Relaxed point defects in Hf2CuN (Cmcm)

Each is one defect in a periodic cell, named by the atoms that it adds and removes. Nearby atoms may have rearranged, and its site needn't be the most stable one. Unless it was free, the lattice is the bulk crystal's, which may come from another functional.

One N vacancy (Cu12Hf24N11), relaxed in PBEsol:
47
Lattice="3.1716 0 8.7691 1.5858 -8.1169 -4.3846 9.5148 0 0" pbc="T T T"
Hf 1.582 -6.506 -3.29
Hf 4.757 -6.512 -3.285
Hf 7.932 -6.524 -3.289
Cu 3.142 -7.453 -1.102
Cu 9.547 -7.451 -1.097
Cu 6.341 -7.432 -1.063
Hf 3.184 -4.73 -1.087
Hf 6.342 -4.732 -1.076
Hf 9.501 -4.725 -1.082
N 1.585 -3.173 -1.102
N 4.749 -3.171 -1.102
N 7.936 -3.171 -1.104
Hf 4.725 -6.563 1.097
Hf 7.961 -6.559 1.088
Hf 11.098 -6.492 1.099
N 3.162 -4.938 1.092
N 9.525 -4.935 1.098
Hf 11.1 -3.385 1.096
Hf 4.734 -3.343 1.097
Hf 7.954 -3.341 1.097
Cu 1.574 -0.648 1.087
Cu 4.751 -0.647 1.107
Cu 7.946 -0.65 1.095
Cu 9.534 -7.452 3.291
Cu 12.655 -7.452 3.29
Cu 6.355 -7.433 3.26
Hf 3.186 -4.729 3.273
Hf 6.343 -4.731 3.269
Hf 9.501 -4.732 3.279
N 4.751 -3.168 3.297
N 7.932 -3.172 3.297
N 11.104 -3.178 3.294
Hf 3.17 -1.603 3.29
Hf 6.345 -1.617 3.272
Hf 9.516 -1.618 3.286
N 6.339 -4.936 5.465
N 9.516 -4.939 5.498
N 12.689 -4.942 5.481
Hf 4.761 -3.389 5.477
Hf 7.929 -3.396 5.481
Hf 11.097 -3.396 5.483
Cu 4.768 -0.657 5.481
Cu 7.968 -0.66 5.481
Cu 11.05 -0.659 5.48
Hf 6.346 -1.607 7.678
Hf 9.513 -1.627 7.695
Hf 12.685 -1.602 7.664
